Relaxed structures: P4/mmm BaNb4O6(001) on F-43m ZnSe(100)

2 cells of BaNb4O6(001) on 2 of ZnSe(100), with [1-10] along [001]; the film is strained by −4.5% and −4.5% in the plane and +3.3% along its normal. The learned potential PET-MAD placed the film on the substrate, for up to three pairs of terminations. DFT then relaxed up to 6 Å on each side of the interface, with the rest of the substrate held and the rest of the film rigid, and the same atoms of each slab alone.

The interface (4 Ba, 16 Nb, 24 O, 14 Se and 14 Zn atoms), relaxed in r2SCAN+rVV10:
72
Lattice="3.9914 3.9914 0 -3.9914 3.9914 0 0 0 48" pbc="T T F"
Zn 1.99 2.002 6.584
Se -0.246 1.996 6.708
Se 0.238 5.988 6.703
Zn -0.005 3.993 8.171
Zn 3.988 3.991 8.17
Se -2 4.002 9.6
Se 1.991 3.98 9.599
Zn -1.996 1.996 11.011
Zn 1.996 1.996 11.011
Se 0 1.996 12.422
Se 0 5.987 12.422
Zn 0 0 13.833
Zn 0 3.991 13.833
Se -1.996 3.991 15.245
Se 1.996 3.991 15.245
Zn -1.996 1.996 16.656
Zn 1.996 1.996 16.656
Se 0 1.996 18.067
Se 0 5.987 18.067
Zn 0 0 19.479
Zn 0 3.991 19.471
Se -1.99 3.991 20.882
Se 1.99 3.991 20.882
Zn 1.996 1.995 22.287
Zn 1.995 5.987 22.287
Se 0 1.822 23.737
Se 0 6.159 23.738
Zn 0 3.99 24.614
O 0 3.99 26.551
Ba -1.997 5.984 26.687
Ba 1.995 5.985 26.687
O -3.989 3.99 26.782
O 0 1.998 28.743
O -1.992 3.989 28.737
O 1.992 3.989 28.737
O 0 5.981 28.743
Nb 0 3.989 28.834
Nb 0 7.981 28.787
Nb 0 1.997 30.9
Nb -1.992 3.989 30.897
Nb 1.992 3.989 30.898
O -1.995 5.985 30.901
Nb 0 5.982 30.9
O 1.996 5.985 30.901
O -0.003 1.993 33.045
O -1.994 3.989 33.045
Nb 0.001 3.989 32.982
O 1.998 3.989 33.045
O -0.003 5.985 33.045
Nb 0.001 7.98 32.982
O 0.001 3.99 35.125
Ba -1.995 5.985 35.127
Ba 1.996 5.985 35.127
O 0.001 7.981 35.125
O 0 1.994 37.194
Nb -3.99 3.989 37.235
O -1.995 3.986 37.193
Nb 0.002 3.989 37.235
O 1.997 3.986 37.193
O 0 5.985 37.194
O -1.993 5.983 39.2
O 1.998 5.983 39.2
Nb 0.003 1.986 39.374
Nb -1.993 3.987 39.375
Nb 1.999 3.987 39.375
Nb 0.003 5.977 39.374
Nb -3.987 3.994 41.37
Nb 0.005 3.994 41.37
O -0.001 1.995 41.485
O -1.994 3.989 41.481
O 1.998 3.989 41.481
O -0.001 5.986 41.485

The strained slab of P4/mmm BaNb4O6(001) alone (4 Ba, 16 Nb and 24 O atoms), relaxed in r2SCAN+rVV10:
44
Lattice="3.9914 3.9914 0 -3.9914 3.9914 0 0 0 28" pbc="T T F"
O 0.001 3.987 6.603
O 0.003 7.979 6.603
Ba -1.991 1.991 6.65
Ba -1.991 5.981 6.65
O 0.003 1.991 8.652
O -1.993 3.986 8.652
Nb 0.003 3.987 8.706
O 1.999 3.986 8.652
O 0.003 5.982 8.652
Nb 0.003 7.978 8.705
Nb 0.003 1.991 10.814
Nb -1.993 3.986 10.814
Nb 1.998 3.986 10.814
O -1.993 5.982 10.812
Nb 0.003 5.982 10.814
O 1.999 5.982 10.812
Nb 0.004 3.987 12.897
Nb 0.004 7.978 12.897
O -0.001 1.991 12.96
O -1.991 3.986 12.96
O 2 3.986 12.96
O -0.001 5.983 12.96
O -3.988 3.987 15.04
O 0.003 3.987 15.04
Ba -1.992 5.983 15.042
Ba 1.999 5.982 15.042
O 0.002 1.991 17.108
Nb -3.987 3.987 17.15
O -1.992 3.984 17.108
Nb 0.004 3.987 17.15
O 1.999 3.984 17.108
O 0.002 5.983 17.108
O -1.991 5.981 19.115
O 2.001 5.981 19.115
Nb 0.005 1.983 19.289
Nb -1.99 3.985 19.29
Nb 2.001 3.985 19.29
Nb 0.005 5.975 19.289
Nb -3.984 3.991 21.285
Nb 0.007 3.991 21.285
O 0.002 1.993 21.4
O -1.991 3.987 21.396
O 2 3.987 21.396
O 0.002 5.984 21.4

The interface (4 Ba, 16 Nb, 24 O, 14 Se and 14 Zn atoms), relaxed in r2SCAN+rVV10:
72
Lattice="3.9914 3.9914 0 -3.9914 3.9914 0 0 0 48" pbc="T T F"
Zn 1.99 2.002 6.648
Se -0.246 1.996 6.771
Se 0.238 5.988 6.767
Zn -0.005 3.993 8.234
Zn 3.988 3.991 8.233
Se -2 4.002 9.663
Se 1.991 3.98 9.662
Zn -1.996 1.996 11.074
Zn 1.996 1.996 11.074
Se 0 1.996 12.485
Se 0 5.987 12.485
Zn 0 0 13.897
Zn 0 3.991 13.897
Se -1.996 3.991 15.308
Se 1.996 3.991 15.308
Zn -1.996 1.996 16.719
Zn 1.996 1.996 16.719
Se 0 1.996 18.13
Se 0 5.987 18.13
Zn -0.003 3.991 19.529
Zn 3.988 3.991 19.544
Se -1.988 3.991 20.944
Se 1.98 3.991 20.944
Zn 1.991 1.995 22.358
Zn 1.991 5.987 22.358
Se -0.006 1.781 23.772
Se -0.006 6.201 23.772
Zn -0.006 3.991 24.462
O -0.028 3.99 26.477
O 1.967 1.994 26.602
O 1.967 5.986 26.602
Nb -0.028 1.944 26.654
O 3.959 3.99 26.659
Nb -0.029 6.037 26.654
Nb -0.03 3.99 28.646
Nb 1.964 1.995 28.694
Nb 1.964 5.986 28.694
O -2.021 3.99 28.763
O 1.96 3.99 28.763
Nb 3.961 3.99 28.756
Nb -0.031 2.001 30.801
O -0.031 3.99 30.822
Nb -0.031 5.98 30.802
O 1.965 1.994 30.865
O 3.96 3.99 30.896
O 1.965 5.986 30.865
O -0.031 1.995 32.945
Ba -2.027 3.99 32.947
Ba 1.964 3.99 32.947
O -0.031 5.986 32.945
O 1.964 1.994 35.029
O -0.031 3.991 35.029
O 3.96 3.991 35.029
O 1.964 5.986 35.029
Nb -0.031 1.995 35.091
Nb -0.031 5.986 35.091
Nb 1.967 1.993 37.172
O -2.028 3.989 37.209
Nb -0.031 3.986 37.171
O 1.964 3.989 37.209
Nb 3.96 3.986 37.171
Nb 1.967 5.984 37.172
Nb -0.031 1.996 39.281
O 1.965 1.993 39.341
O -0.033 3.99 39.341
O 3.959 3.99 39.341
Nb -0.03 5.987 39.281
O 1.965 5.985 39.341
Ba -2.023 3.992 41.344
Ba 1.969 3.992 41.344
O -0.033 1.997 41.387
O -0.033 5.989 41.387

The strained slab of P4/mmm BaNb4O6(001) alone (4 Ba, 16 Nb and 24 O atoms), relaxed in r2SCAN+rVV10:
44
Lattice="3.9914 3.9914 0 -3.9914 3.9914 0 0 0 28" pbc="T T F"
O 1.957 1.995 6.61
O -0.039 3.991 6.61
O 3.953 3.992 6.611
O 1.958 5.987 6.61
Nb -0.038 1.996 6.701
Nb -0.038 5.988 6.701
Nb 1.956 1.996 8.706
Nb -0.038 3.991 8.706
Nb 3.953 3.992 8.706
Nb 1.957 5.987 8.706
O -2.034 3.991 8.804
O 1.958 3.991 8.804
Nb -0.038 1.996 10.821
Nb -0.038 5.987 10.821
O 1.957 1.996 10.879
O -0.038 3.991 10.879
O 3.953 3.991 10.879
O 1.957 5.987 10.879
O -0.039 1.996 12.959
Ba -2.034 3.991 12.961
Ba 1.957 3.991 12.961
O -0.039 5.987 12.959
O 1.957 1.995 15.043
O -0.039 3.992 15.043
O 3.953 3.992 15.043
O 1.957 5.987 15.043
Nb -0.039 1.996 15.105
Nb -0.039 5.987 15.105
Nb 1.959 1.994 17.186
O -2.035 3.99 17.223
Nb -0.039 3.987 17.185
O 1.956 3.99 17.223
Nb 3.953 3.987 17.185
Nb 1.959 5.985 17.186
Nb -0.038 1.997 19.294
Nb -0.038 5.988 19.294
O 1.958 1.994 19.355
O -0.04 3.991 19.355
O 3.951 3.991 19.355
O 1.958 5.986 19.355
O -0.04 1.998 21.401
Ba -2.03 3.993 21.357
Ba 1.961 3.993 21.357
O -0.04 5.99 21.401

The interface (4 Ba, 16 Nb, 24 O, 14 Se and 14 Zn atoms), relaxed in r2SCAN+rVV10:
72
Lattice="3.9914 3.9914 0 -3.9914 3.9914 0 0 0 51.2" pbc="T T F"
Se -0.01 1.993 6.681
Zn -0.003 0.492 8.407
Zn 0 3.499 8.404
Se -1.997 3.993 9.725
Se 1.991 3.994 9.728
Zn -1.974 5.989 11.155
Zn 1.976 5.99 11.156
Se 0 1.996 12.561
Se 0 5.987 12.561
Zn 0 0 13.972
Zn 0 3.991 13.972
Se -1.996 3.991 15.384
Se 1.996 3.991 15.384
Zn -1.996 1.996 16.795
Zn 1.996 1.996 16.795
Se 0 1.996 18.206
Se 0 5.987 18.206
Zn 0 0 19.617
Zn 0 3.991 19.617
Se 1.996 3.991 21.019
Se -1.995 3.99 21.051
Zn 2.001 2.018 22.444
Zn 2.001 5.962 22.445
Se 0.006 1.993 23.883
Se 0.005 5.987 23.883
Zn -3.706 3.99 25.248
Zn -0.283 3.99 25.241
Se -1.989 3.986 26.851
Ba -1.88 1.993 29.565
Ba -1.88 5.974 29.565
O -3.938 3.984 29.739
O 0.158 3.984 29.733
O 0.111 1.988 31.738
O -1.885 3.984 31.725
O 0.111 5.979 31.738
Nb -3.885 3.984 31.752
Nb 0.115 3.984 31.753
O 2.106 3.984 31.758
O -1.884 1.989 33.898
Nb 0.112 1.989 33.897
Nb -1.883 3.984 33.893
Nb 2.106 3.984 33.901
O -1.884 5.979 33.898
Nb 0.111 5.979 33.896
Nb -3.879 3.984 35.99
Nb 0.113 3.984 35.99
O 0.108 1.988 36.052
O -1.882 3.984 36.052
O 2.109 3.984 36.052
O 0.108 5.979 36.052
Ba -1.883 1.988 38.134
O -3.879 3.984 38.132
O 0.112 3.984 38.132
Ba -1.883 5.979 38.134
O 0.111 1.988 40.201
Nb -3.878 3.984 40.242
O -1.883 3.981 40.201
Nb 0.113 3.984 40.242
O 2.108 3.981 40.201
O 0.111 5.98 40.201
O -1.882 1.986 42.207
O -1.882 5.978 42.207
Nb 0.114 1.98 42.382
Nb -1.881 3.982 42.382
Nb 2.11 3.982 42.382
Nb 0.114 5.972 42.382
Nb -3.875 3.988 44.377
Nb 0.116 3.988 44.377
O 0.111 1.99 44.492
O -1.882 3.984 44.489
O 2.109 3.984 44.489
O 0.111 5.981 44.492
